Relaxed structures from a DFT study of Ni on Ru's site at the coherent twin boundary on (10-12) in Ru (P63/mmc)

They can include metastable forms and reference structures, such as a clean host or a free molecule. Learned potentials proposed many of the starting structures, and made any amorphous part.

A guest at one site (NiRu263), relaxed in r2SCAN:
264
Lattice="8.1128 -6.3332 0 8.1128 6.3332 0 0 0 34.8499" pbc="T T T"
Ru 2.705 -0.399 0.466
Ru 5.409 -0.398 0.469
Ru 8.113 -0.398 0.47
Ru 10.817 -0.398 0.47
Ru 13.521 -0.398 0.469
Ru 8.112 5.935 0.466
Ru 5.409 -4.145 0.99
Ru 8.113 -4.149 0.987
Ru 10.817 -4.149 0.987
Ru 5.409 2.188 0.99
Ru 8.113 2.185 0.988
Ru 10.817 2.185 0.988
Ru 4.055 -2.139 2.026
Ru 6.763 -2.139 2.029
Ru 9.465 -2.134 2.034
Ru 12.167 -2.139 2.029
Ru 6.762 4.195 2.026
Ru 9.465 4.191 2.025
Ru 1.352 0.457 2.571
Ru 4.055 0.454 2.564
Ru 6.762 0.453 2.572
Ru 9.465 0.456 2.572
Ru 12.168 0.453 2.572
Ru 14.875 0.454 2.564
Ru 5.406 -3.861 3.628
Ru 8.115 -3.859 3.627
Ru 10.815 -3.859 3.627
Ru 5.411 2.472 3.628
Ru 8.112 2.472 3.623
Ru 10.818 2.472 3.623
Ru 2.704 -1.273 4.117
Ru 5.407 -1.268 4.118
Ru 8.11 -1.275 4.132
Ru 10.819 -1.275 4.132
Ru 13.523 -1.268 4.118
Ru 8.113 5.06 4.117
Ru 1.352 0.718 5.197
Ru 4.055 0.725 5.199
Ru 6.763 0.716 5.203
Ru 9.465 0.718 5.209
Ru 12.167 0.716 5.203
Ru 14.875 0.725 5.199
Ru 4.047 -3.043 5.741
Ru 6.767 -3.027 5.73
Ru 9.465 -3.029 5.742
Ru 12.163 -3.027 5.73
Ru 6.77 3.29 5.741
Ru 9.465 3.299 5.729
Ru 2.707 -1.038 6.697
Ru 5.402 -1.042 6.686
Ru 8.141 -1.032 6.724
Ru 10.789 -1.032 6.724
Ru 13.527 -1.042 6.686
Ru 8.11 5.295 6.697
Ru 8.11 -4.648 7.332
Ru 2.707 1.686 7.332
Ru 5.404 1.698 7.335
Ru 8.121 1.672 7.329
Ru 10.809 1.672 7.329
Ru 13.526 1.698 7.335
Ru 4.055 -2.758 8.64
Ru 6.77 -2.745 8.64
Ru 9.465 -2.703 8.64
Ru 12.16 -2.745 8.64
Ru 1.352 -0.161 8.64
Ru 4.078 -0.162 8.64
Ru 6.744 -0.161 8.64
Ru 12.186 -0.161 8.64
Ru 14.852 -0.162 8.64
Ni 9.465 -0.118 8.64
Ru 6.762 3.575 8.64
Ru 9.465 3.584 8.64
Ru 8.11 -4.648 9.947
Ru 2.707 1.686 9.947
Ru 5.404 1.698 9.944
Ru 13.526 1.698 9.944
Ru 8.121 1.672 9.95
Ru 10.809 1.672 9.95
Ru 2.707 -1.038 10.582
Ru 5.402 -1.042 10.593
Ru 8.141 -1.032 10.555
Ru 10.789 -1.032 10.555
Ru 13.527 -1.042 10.593
Ru 8.11 5.295 10.582
Ru 4.047 -3.043 11.538
Ru 6.767 -3.027 11.55
Ru 9.465 -3.029 11.538
Ru 12.163 -3.027 11.55
Ru 6.77 3.29 11.538
Ru 9.465 3.299 11.55
Ru 1.352 0.718 12.082
Ru 4.055 0.725 12.081
Ru 6.763 0.716 12.076
Ru 9.465 0.718 12.071
Ru 12.167 0.716 12.076
Ru 14.875 0.725 12.081
Ru 8.11 -1.275 13.147
Ru 10.819 -1.275 13.147
Ru 2.704 -1.273 13.162
Ru 5.407 -1.268 13.161
Ru 13.523 -1.268 13.161
Ru 8.113 5.06 13.162
Ru 5.406 -3.861 13.651
Ru 8.115 -3.859 13.653
Ru 10.815 -3.859 13.653
Ru 5.411 2.472 13.651
Ru 8.112 2.472 13.657
Ru 10.818 2.472 13.657
Ru 1.352 0.457 14.709
Ru 4.055 0.454 14.715
Ru 6.762 0.453 14.708
Ru 9.465 0.456 14.707
Ru 12.168 0.453 14.708
Ru 14.875 0.454 14.715
Ru 9.465 -2.134 15.246
Ru 4.055 -2.139 15.253
Ru 6.763 -2.139 15.25
Ru 12.167 -2.139 15.25
Ru 6.762 4.195 15.253
Ru 9.465 4.191 15.254
Ru 5.409 -4.145 16.289
Ru 8.113 -4.149 16.293
Ru 10.817 -4.149 16.293
Ru 5.409 2.188 16.289
Ru 8.113 2.185 16.292
Ru 10.817 2.185 16.292
Ru 2.705 -0.399 16.813
Ru 5.409 -0.398 16.81
Ru 8.113 -0.398 16.809
Ru 10.817 -0.398 16.809
Ru 13.521 -0.398 16.81
Ru 8.112 5.935 16.813
Ru 4.057 -2.418 17.878
Ru 6.761 -2.417 17.876
Ru 9.465 -2.417 17.875
Ru 12.169 -2.417 17.876
Ru 6.76 3.915 17.878
Ru 9.465 3.919 17.876
Ru 6.761 -5.002 18.397
Ru 9.465 -5.001 18.397
Ru 4.056 1.332 18.397
Ru 6.761 1.333 18.396
Ru 9.465 1.332 18.397
Ru 12.169 1.333 18.396
Ru 2.704 -0.677 19.436
Ru 5.409 -0.676 19.435
Ru 8.113 -0.677 19.435
Ru 10.817 -0.677 19.435
Ru 13.521 -0.676 19.435
Ru 8.113 5.656 19.436
Ru 5.408 -3.27 19.977
Ru 8.113 -3.269 19.977
Ru 10.817 -3.269 19.977
Ru 5.409 3.063 19.977
Ru 8.113 3.063 19.977
Ru 10.817 3.063 19.977
Ru 1.352 1.045 21.035
Ru 4.057 1.046 21.035
Ru 6.761 1.045 21.035
Ru 9.465 1.046 21.035
Ru 12.169 1.045 21.035
Ru 14.873 1.046 21.035
Ru 4.056 -1.544 21.531
Ru 6.761 -1.543 21.529
Ru 9.465 -1.544 21.529
Ru 12.169 -1.543 21.529
Ru 6.761 4.79 21.531
Ru 9.465 4.79 21.53
Ru 5.409 -3.533 22.61
Ru 8.113 -3.533 22.61
Ru 10.817 -3.533 22.61
Ru 5.408 2.8 22.61
Ru 8.113 2.8 22.61
Ru 10.817 2.8 22.61
Ru 8.113 -6.114 23.142
Ru 2.704 0.219 23.142
Ru 5.409 0.219 23.142
Ru 8.112 0.219 23.141
Ru 10.818 0.219 23.141
Ru 13.521 0.219 23.142
Ru 4.057 -1.779 24.111
Ru 6.761 -1.78 24.112
Ru 9.465 -1.779 24.111
Ru 12.169 -1.78 24.112
Ru 6.761 4.554 24.111
Ru 9.465 4.553 24.112
Ru 6.761 -4.508 24.754
Ru 9.465 -4.508 24.754
Ru 4.056 1.826 24.754
Ru 6.761 1.825 24.755
Ru 9.465 1.826 24.753
Ru 12.169 1.825 24.755
Ru 5.408 -2.655 26.065
Ru 8.114 -2.655 26.065
Ru 10.816 -2.655 26.065
Ru 2.704 -0.065 26.065
Ru 5.408 -0.065 26.065
Ru 8.113 -0.065 26.065
Ru 10.817 -0.065 26.065
Ru 13.521 -0.065 26.065
Ru 5.409 3.679 26.065
Ru 8.112 3.679 26.065
Ru 10.818 3.679 26.065
Ru 8.113 6.268 26.065
Ru 6.761 -4.508 27.375
Ru 9.465 -4.508 27.375
Ru 4.056 1.826 27.375
Ru 6.761 1.825 27.375
Ru 9.465 1.826 27.376
Ru 12.169 1.825 27.375
Ru 4.057 -1.779 28.018
Ru 6.761 -1.78 28.018
Ru 9.465 -1.779 28.019
Ru 12.169 -1.78 28.018
Ru 6.761 4.554 28.018
Ru 9.465 4.553 28.017
Ru 8.113 -6.114 28.987
Ru 2.704 0.219 28.987
Ru 5.409 0.219 28.987
Ru 8.112 0.219 28.988
Ru 10.818 0.219 28.988
Ru 13.521 0.219 28.987
Ru 5.409 -3.533 29.519
Ru 8.113 -3.533 29.519
Ru 10.817 -3.533 29.519
Ru 5.408 2.8 29.519
Ru 8.113 2.8 29.519
Ru 10.817 2.8 29.519
Ru 4.056 -1.544 30.599
Ru 6.761 -1.543 30.6
Ru 9.465 -1.544 30.6
Ru 12.169 -1.543 30.6
Ru 6.761 4.79 30.599
Ru 9.465 4.79 30.599
Ru 1.352 1.045 31.094
Ru 4.057 1.046 31.094
Ru 6.761 1.045 31.094
Ru 9.465 1.046 31.094
Ru 12.169 1.045 31.094
Ru 14.873 1.046 31.094
Ru 5.408 -3.27 32.152
Ru 8.113 -3.269 32.152
Ru 10.817 -3.269 32.152
Ru 5.409 3.063 32.152
Ru 8.113 3.063 32.152
Ru 10.817 3.063 32.152
Ru 2.704 -0.677 32.693
Ru 5.409 -0.676 32.694
Ru 8.113 -0.677 32.694
Ru 10.817 -0.677 32.694
Ru 13.521 -0.676 32.694
Ru 8.113 5.656 32.693
Ru 6.761 -5.002 33.732
Ru 9.465 -5.001 33.732
Ru 4.056 1.332 33.732
Ru 6.761 1.333 33.733
Ru 9.465 1.332 33.732
Ru 12.169 1.333 33.733
Ru 4.057 -2.418 34.251
Ru 6.761 -2.417 34.253
Ru 9.465 -2.417 34.254
Ru 12.169 -2.417 34.253
Ru 6.76 3.915 34.251
Ru 9.465 3.919 34.254

A guest at one site (NiRu263), relaxed in r2SCAN:
264
Lattice="8.1128 -6.3332 0 8.1128 6.3332 0 0 0 34.8499" pbc="T T T"
Ru 2.704 -0.4 0.46
Ru 5.408 -0.397 0.461
Ru 8.112 -0.398 0.461
Ru 10.818 -0.398 0.461
Ru 13.522 -0.397 0.461
Ru 8.113 5.934 0.46
Ru 5.409 -4.147 0.981
Ru 8.113 -4.148 0.978
Ru 10.817 -4.148 0.978
Ru 5.408 2.187 0.981
Ru 8.112 2.185 0.979
Ru 10.818 2.185 0.979
Ru 4.056 -2.139 2.018
Ru 6.759 -2.139 2.018
Ru 9.465 -2.138 2.017
Ru 12.171 -2.139 2.018
Ru 6.761 4.194 2.018
Ru 9.465 4.196 2.021
Ru 1.352 0.454 2.558
Ru 4.057 0.457 2.563
Ru 6.76 0.454 2.562
Ru 9.465 0.456 2.559
Ru 12.17 0.454 2.562
Ru 14.872 0.457 2.563
Ru 5.409 -3.859 3.619
Ru 8.113 -3.862 3.612
Ru 10.817 -3.862 3.612
Ru 5.408 2.474 3.619
Ru 8.114 2.472 3.616
Ru 10.816 2.472 3.616
Ru 2.705 -1.272 4.111
Ru 5.407 -1.27 4.112
Ru 8.112 -1.272 4.106
Ru 10.818 -1.272 4.106
Ru 13.523 -1.27 4.112
Ru 8.112 5.062 4.111
Ru 1.352 0.72 5.187
Ru 4.054 0.723 5.198
Ru 6.765 0.713 5.198
Ru 9.465 0.722 5.189
Ru 12.165 0.713 5.198
Ru 14.876 0.723 5.198
Ru 4.055 -3.036 5.723
Ru 6.762 -3.032 5.723
Ru 9.465 -3.043 5.703
Ru 12.168 -3.032 5.723
Ru 6.762 3.297 5.723
Ru 9.465 3.307 5.729
Ru 2.703 -1.035 6.689
Ru 5.407 -1.038 6.693
Ru 8.116 -1.04 6.686
Ru 10.814 -1.04 6.686
Ru 13.523 -1.038 6.693
Ru 8.114 5.298 6.689
Ru 8.125 -4.639 7.32
Ru 2.692 1.694 7.32
Ru 5.407 1.694 7.333
Ru 8.112 1.69 7.333
Ru 10.818 1.69 7.333
Ru 13.523 1.694 7.333
Ru 4.072 -2.747 8.64
Ru 6.784 -2.745 8.64
Ni 9.465 -2.735 8.64
Ru 12.146 -2.745 8.64
Ru 1.352 -0.157 8.64
Ru 4.055 -0.155 8.64
Ru 6.764 -0.163 8.64
Ru 9.465 -0.183 8.64
Ru 12.166 -0.163 8.64
Ru 14.874 -0.155 8.64
Ru 6.745 3.586 8.64
Ru 9.465 3.587 8.64
Ru 5.407 1.694 9.946
Ru 8.112 1.69 9.946
Ru 10.818 1.69 9.946
Ru 13.523 1.694 9.946
Ru 8.125 -4.639 9.959
Ru 2.692 1.694 9.959
Ru 2.703 -1.035 10.59
Ru 5.407 -1.038 10.586
Ru 8.116 -1.04 10.593
Ru 10.814 -1.04 10.593
Ru 13.523 -1.038 10.586
Ru 8.114 5.298 10.59
Ru 4.055 -3.036 11.556
Ru 6.762 -3.032 11.556
Ru 9.465 -3.043 11.576
Ru 12.168 -3.032 11.556
Ru 6.762 3.297 11.556
Ru 9.465 3.307 11.55
Ru 1.352 0.72 12.092
Ru 4.054 0.723 12.081
Ru 6.765 0.713 12.081
Ru 9.465 0.722 12.091
Ru 12.165 0.713 12.081
Ru 14.876 0.723 12.081
Ru 2.705 -1.272 13.169
Ru 5.407 -1.27 13.168
Ru 8.112 -1.272 13.174
Ru 10.818 -1.272 13.174
Ru 13.523 -1.27 13.168
Ru 8.112 5.062 13.169
Ru 5.409 -3.859 13.66
Ru 8.113 -3.862 13.668
Ru 10.817 -3.862 13.668
Ru 5.408 2.474 13.66
Ru 8.114 2.472 13.663
Ru 10.816 2.472 13.663
Ru 1.352 0.454 14.721
Ru 4.057 0.457 14.716
Ru 6.76 0.454 14.718
Ru 9.465 0.456 14.72
Ru 12.17 0.454 14.718
Ru 14.872 0.457 14.716
Ru 4.056 -2.139 15.261
Ru 6.759 -2.139 15.262
Ru 9.465 -2.138 15.263
Ru 12.171 -2.139 15.262
Ru 6.761 4.194 15.261
Ru 9.465 4.196 15.258
Ru 5.409 -4.147 16.298
Ru 8.113 -4.148 16.301
Ru 10.817 -4.148 16.301
Ru 5.408 2.187 16.298
Ru 8.112 2.185 16.3
Ru 10.818 2.185 16.3
Ru 2.704 -0.4 16.82
Ru 5.408 -0.397 16.818
Ru 8.112 -0.398 16.818
Ru 10.818 -0.398 16.818
Ru 13.522 -0.397 16.818
Ru 8.113 5.934 16.82
Ru 4.057 -2.416 17.884
Ru 6.761 -2.417 17.885
Ru 9.465 -2.417 17.885
Ru 12.169 -2.417 17.885
Ru 6.76 3.917 17.884
Ru 9.465 3.916 17.884
Ru 6.76 -5.001 18.404
Ru 9.465 -5.002 18.404
Ru 4.057 1.332 18.404
Ru 6.76 1.332 18.404
Ru 9.465 1.334 18.401
Ru 12.169 1.332 18.404
Ru 2.705 -0.677 19.442
Ru 5.408 -0.677 19.442
Ru 8.113 -0.677 19.442
Ru 10.817 -0.677 19.442
Ru 13.521 -0.677 19.442
Ru 8.113 5.657 19.442
Ru 5.409 -3.27 19.983
Ru 8.113 -3.27 19.983
Ru 10.817 -3.27 19.983
Ru 5.408 3.063 19.983
Ru 8.113 3.064 19.982
Ru 10.817 3.064 19.982
Ru 1.352 1.046 21.04
Ru 4.056 1.045 21.04
Ru 6.761 1.045 21.04
Ru 9.465 1.045 21.04
Ru 12.169 1.045 21.04
Ru 14.874 1.045 21.04
Ru 4.057 -1.544 21.534
Ru 6.761 -1.544 21.534
Ru 9.465 -1.544 21.534
Ru 12.169 -1.544 21.534
Ru 6.761 4.79 21.534
Ru 9.465 4.789 21.534
Ru 5.409 -3.534 22.614
Ru 8.113 -3.534 22.613
Ru 10.817 -3.534 22.613
Ru 5.409 2.8 22.614
Ru 8.113 2.799 22.613
Ru 10.817 2.799 22.613
Ru 8.113 -6.115 23.145
Ru 2.704 0.218 23.145
Ru 5.409 0.218 23.145
Ru 8.113 0.218 23.145
Ru 10.817 0.218 23.145
Ru 13.521 0.218 23.145
Ru 4.056 -1.78 24.114
Ru 6.761 -1.779 24.113
Ru 9.465 -1.779 24.114
Ru 12.169 -1.779 24.113
Ru 6.761 4.554 24.114
Ru 9.465 4.554 24.114
Ru 6.761 -4.509 24.755
Ru 9.465 -4.508 24.755
Ru 4.057 1.824 24.755
Ru 6.761 1.826 24.755
Ru 9.465 1.825 24.755
Ru 12.169 1.826 24.755
Ru 5.409 -2.656 26.065
Ru 8.113 -2.656 26.065
Ru 10.817 -2.656 26.065
Ru 2.704 -0.067 26.065
Ru 5.409 -0.067 26.065
Ru 8.113 -0.067 26.065
Ru 10.817 -0.067 26.065
Ru 13.521 -0.067 26.065
Ru 5.408 3.677 26.065
Ru 8.113 3.678 26.065
Ru 10.817 3.678 26.065
Ru 8.113 6.266 26.065
Ru 6.761 -4.509 27.374
Ru 9.465 -4.508 27.374
Ru 4.057 1.824 27.374
Ru 6.761 1.826 27.375
Ru 9.465 1.825 27.374
Ru 12.169 1.826 27.375
Ru 4.056 -1.78 28.016
Ru 6.761 -1.779 28.016
Ru 9.465 -1.779 28.015
Ru 12.169 -1.779 28.016
Ru 6.761 4.554 28.016
Ru 9.465 4.554 28.016
Ru 8.113 -6.115 28.984
Ru 2.704 0.218 28.984
Ru 5.409 0.218 28.984
Ru 8.113 0.218 28.984
Ru 10.817 0.218 28.984
Ru 13.521 0.218 28.984
Ru 5.409 -3.534 29.515
Ru 8.113 -3.534 29.516
Ru 10.817 -3.534 29.516
Ru 5.409 2.8 29.515
Ru 8.113 2.799 29.516
Ru 10.817 2.799 29.516
Ru 4.057 -1.544 30.595
Ru 6.761 -1.544 30.595
Ru 9.465 -1.544 30.595
Ru 12.169 -1.544 30.595
Ru 6.761 4.79 30.595
Ru 9.465 4.789 30.595
Ru 1.352 1.046 31.089
Ru 4.056 1.045 31.089
Ru 6.761 1.045 31.09
Ru 9.465 1.045 31.089
Ru 12.169 1.045 31.09
Ru 14.874 1.045 31.089
Ru 5.409 -3.27 32.146
Ru 8.113 -3.27 32.146
Ru 10.817 -3.27 32.146
Ru 5.408 3.063 32.146
Ru 8.113 3.064 32.147
Ru 10.817 3.064 32.147
Ru 2.705 -0.677 32.687
Ru 5.408 -0.677 32.687
Ru 8.113 -0.677 32.687
Ru 10.817 -0.677 32.687
Ru 13.521 -0.677 32.687
Ru 8.113 5.657 32.687
Ru 6.76 -5.001 33.725
Ru 9.465 -5.002 33.725
Ru 4.057 1.332 33.725
Ru 6.76 1.332 33.726
Ru 9.465 1.334 33.728
Ru 12.169 1.332 33.726
Ru 4.057 -2.416 34.246
Ru 6.761 -2.417 34.244
Ru 9.465 -2.417 34.244
Ru 12.169 -2.417 34.244
Ru 6.76 3.917 34.246
Ru 9.465 3.916 34.245

A guest at one site (NiRu263), relaxed in r2SCAN:
264
Lattice="8.1128 -6.3332 0 8.1128 6.3332 0 0 0 34.8499" pbc="T T T"
Ru 2.703 -0.406 0.467
Ru 5.408 -0.405 0.468
Ru 8.113 -0.407 0.465
Ru 10.818 -0.405 0.468
Ru 13.522 -0.406 0.467
Ru 8.113 5.93 0.471
Ru 5.409 -4.156 0.988
Ru 8.113 -4.156 0.986
Ru 10.817 -4.156 0.988
Ru 5.41 2.177 0.983
Ru 8.113 2.179 0.987
Ru 10.816 2.177 0.983
Ru 4.06 -2.148 2.025
Ru 6.763 -2.149 2.023
Ru 9.463 -2.149 2.023
Ru 12.166 -2.148 2.025
Ru 6.76 4.187 2.022
Ru 9.466 4.187 2.022
Ru 1.354 0.448 2.571
Ru 4.056 0.449 2.565
Ru 6.76 0.443 2.563
Ru 9.465 0.443 2.563
Ru 12.169 0.449 2.565
Ru 14.872 0.448 2.571
Ru 5.408 -3.87 3.624
Ru 8.113 -3.869 3.624
Ru 10.817 -3.87 3.624
Ru 5.41 2.467 3.622
Ru 8.113 2.461 3.621
Ru 10.816 2.467 3.622
Ru 2.705 -1.277 4.116
Ru 5.416 -1.288 4.126
Ru 8.113 -1.277 4.117
Ru 10.809 -1.288 4.126
Ru 13.521 -1.277 4.116
Ru 8.113 5.048 4.116
Ru 1.337 0.697 5.207
Ru 4.058 0.712 5.192
Ru 6.759 0.71 5.197
Ru 9.467 0.71 5.197
Ru 12.168 0.712 5.192
Ru 14.889 0.697 5.207
Ru 6.773 -3.053 5.734
Ru 9.453 -3.053 5.734
Ru 4.054 -3.039 5.72
Ru 12.172 -3.039 5.72
Ru 6.758 3.289 5.72
Ru 9.468 3.289 5.72
Ru 5.413 -1.054 6.694
Ru 8.113 -1.051 6.696
Ru 10.813 -1.054 6.694
Ru 2.702 -1.039 6.694
Ru 13.523 -1.039 6.694
Ru 8.113 5.276 6.678
Ni 8.113 -4.618 7.321
Ru 2.704 1.701 7.33
Ru 5.391 1.698 7.336
Ru 8.113 1.695 7.338
Ru 10.834 1.698 7.336
Ru 13.522 1.701 7.33
Ru 4.06 -2.743 8.639
Ru 12.166 -2.743 8.639
Ru 4.069 -0.157 8.632
Ru 12.156 -0.157 8.632
Ru 1.325 -0.123 8.614
Ru 6.752 -0.149 8.637
Ru 9.473 -0.149 8.637
Ru 14.901 -0.123 8.614
Ru 6.758 3.598 8.642
Ru 9.467 3.598 8.642
Ru 6.774 -2.73 8.657
Ru 9.451 -2.73 8.657
Ru 8.113 -4.653 9.948
Ru 2.701 1.701 9.947
Ru 8.113 1.699 9.949
Ru 13.524 1.701 9.947
Ru 5.407 1.697 9.95
Ru 10.818 1.697 9.95
Ru 2.692 -1.024 10.566
Ru 5.411 -1.036 10.583
Ru 8.113 -1.027 10.586
Ru 10.814 -1.036 10.583
Ru 13.533 -1.024 10.566
Ru 8.113 5.314 10.575
Ru 4.054 -3.024 11.552
Ru 6.763 -3.025 11.555
Ru 9.463 -3.025 11.555
Ru 12.172 -3.024 11.552
Ru 6.76 3.311 11.55
Ru 9.465 3.311 11.55
Ru 1.35 0.726 12.087
Ru 4.053 0.729 12.083
Ru 6.76 0.727 12.087
Ru 9.465 0.727 12.087
Ru 12.172 0.729 12.083
Ru 14.876 0.726 12.087
Ru 2.704 -1.262 13.155
Ru 5.408 -1.265 13.159
Ru 8.113 -1.262 13.166
Ru 10.818 -1.265 13.159
Ru 13.522 -1.262 13.155
Ru 8.113 5.066 13.16
Ru 5.408 -3.854 13.658
Ru 8.113 -3.851 13.659
Ru 10.817 -3.854 13.658
Ru 5.409 2.479 13.657
Ru 8.113 2.481 13.655
Ru 10.816 2.479 13.657
Ru 1.353 0.46 14.715
Ru 4.056 0.461 14.715
Ru 6.76 0.46 14.717
Ru 9.465 0.46 14.717
Ru 12.17 0.461 14.715
Ru 14.873 0.46 14.715
Ru 4.055 -2.131 15.255
Ru 6.759 -2.133 15.258
Ru 9.466 -2.133 15.258
Ru 12.17 -2.131 15.255
Ru 6.761 4.2 15.256
Ru 9.464 4.2 15.256
Ru 5.409 -4.141 16.294
Ru 8.113 -4.142 16.295
Ru 10.817 -4.141 16.294
Ru 5.408 2.192 16.293
Ru 8.113 2.191 16.297
Ru 10.817 2.192 16.293
Ru 2.704 -0.392 16.812
Ru 5.408 -0.392 16.813
Ru 8.113 -0.39 16.813
Ru 10.818 -0.392 16.813
Ru 13.521 -0.392 16.812
Ru 8.113 5.941 16.813
Ru 4.056 -2.413 17.881
Ru 6.761 -2.413 17.881
Ru 9.465 -2.413 17.881
Ru 12.169 -2.413 17.881
Ru 6.761 3.92 17.88
Ru 9.465 3.92 17.88
Ru 6.761 -4.997 18.401
Ru 9.465 -4.997 18.401
Ru 4.057 1.337 18.4
Ru 6.761 1.336 18.4
Ru 9.465 1.336 18.4
Ru 12.169 1.337 18.4
Ru 2.704 -0.673 19.438
Ru 5.409 -0.672 19.438
Ru 8.113 -0.672 19.439
Ru 10.817 -0.672 19.438
Ru 13.521 -0.673 19.438
Ru 8.113 5.661 19.438
Ru 5.409 -3.266 19.98
Ru 8.113 -3.265 19.979
Ru 10.817 -3.266 19.98
Ru 5.408 3.068 19.979
Ru 8.113 3.068 19.979
Ru 10.817 3.068 19.979
Ru 1.352 1.048 21.037
Ru 4.056 1.048 21.038
Ru 6.761 1.048 21.037
Ru 9.465 1.048 21.037
Ru 12.169 1.048 21.038
Ru 14.874 1.048 21.037
Ru 4.056 -1.541 21.532
Ru 6.761 -1.541 21.532
Ru 9.465 -1.541 21.532
Ru 12.169 -1.541 21.532
Ru 6.761 4.792 21.532
Ru 9.465 4.792 21.532
Ru 5.409 -3.531 22.611
Ru 8.113 -3.531 22.612
Ru 10.817 -3.531 22.611
Ru 5.408 2.803 22.612
Ru 8.113 2.802 22.611
Ru 10.817 2.803 22.612
Ru 8.113 -6.112 23.142
Ru 2.704 0.221 23.143
Ru 5.409 0.221 23.142
Ru 8.113 0.22 23.143
Ru 10.817 0.221 23.142
Ru 13.522 0.221 23.143
Ru 4.056 -1.778 24.113
Ru 6.76 -1.778 24.113
Ru 9.465 -1.778 24.113
Ru 12.169 -1.778 24.113
Ru 6.761 4.556 24.113
Ru 9.465 4.556 24.113
Ru 6.761 -4.509 24.755
Ru 9.465 -4.509 24.755
Ru 4.056 1.825 24.755
Ru 6.761 1.825 24.755
Ru 9.465 1.825 24.755
Ru 12.169 1.825 24.755
Ru 5.408 -2.656 26.064
Ru 8.113 -2.656 26.064
Ru 10.817 -2.656 26.064
Ru 2.704 -0.067 26.064
Ru 5.409 -0.066 26.066
Ru 8.113 -0.066 26.065
Ru 10.817 -0.066 26.066
Ru 13.521 -0.067 26.064
Ru 5.409 3.677 26.064
Ru 8.113 3.677 26.064
Ru 10.817 3.677 26.064
Ru 8.113 6.266 26.066
Ru 6.761 -4.509 27.376
Ru 9.465 -4.509 27.376
Ru 4.056 1.823 27.376
Ru 6.761 1.824 27.375
Ru 9.465 1.824 27.375
Ru 12.17 1.823 27.376
Ru 4.056 -1.784 28.017
Ru 6.761 -1.784 28.017
Ru 9.465 -1.784 28.017
Ru 12.169 -1.784 28.017
Ru 6.761 4.55 28.018
Ru 9.465 4.55 28.018
Ru 8.113 -6.118 28.986
Ru 2.704 0.215 28.987
Ru 5.409 0.215 28.985
Ru 8.113 0.215 28.986
Ru 10.817 0.215 28.985
Ru 13.521 0.215 28.987
Ru 5.409 -3.538 29.518
Ru 8.113 -3.537 29.518
Ru 10.817 -3.538 29.518
Ru 5.408 2.796 29.519
Ru 8.113 2.795 29.518
Ru 10.817 2.796 29.519
Ru 4.056 -1.549 30.598
Ru 6.761 -1.549 30.598
Ru 9.465 -1.549 30.598
Ru 12.169 -1.549 30.598
Ru 6.761 4.785 30.598
Ru 9.465 4.785 30.598
Ru 1.352 1.039 31.093
Ru 4.056 1.04 31.092
Ru 6.761 1.04 31.092
Ru 9.465 1.04 31.092
Ru 12.17 1.04 31.092
Ru 14.873 1.039 31.093
Ru 5.408 3.058 32.15
Ru 10.817 3.058 32.15
Ru 5.409 -3.274 32.151
Ru 8.113 -3.275 32.15
Ru 10.817 -3.274 32.151
Ru 8.113 3.058 32.151
Ru 2.704 -0.682 32.693
Ru 5.409 -0.683 32.692
Ru 8.113 -0.68 32.693
Ru 10.817 -0.683 32.692
Ru 13.521 -0.682 32.693
Ru 8.113 5.651 32.693
Ru 6.76 -5.008 33.73
Ru 9.465 -5.008 33.73
Ru 4.056 1.325 33.729
Ru 6.761 1.324 33.728
Ru 9.465 1.324 33.728
Ru 12.169 1.325 33.729
Ru 4.057 -2.424 34.249
Ru 6.76 -2.425 34.249
Ru 9.466 -2.425 34.249
Ru 12.169 -2.424 34.249
Ru 6.761 3.908 34.249
Ru 9.465 3.908 34.249
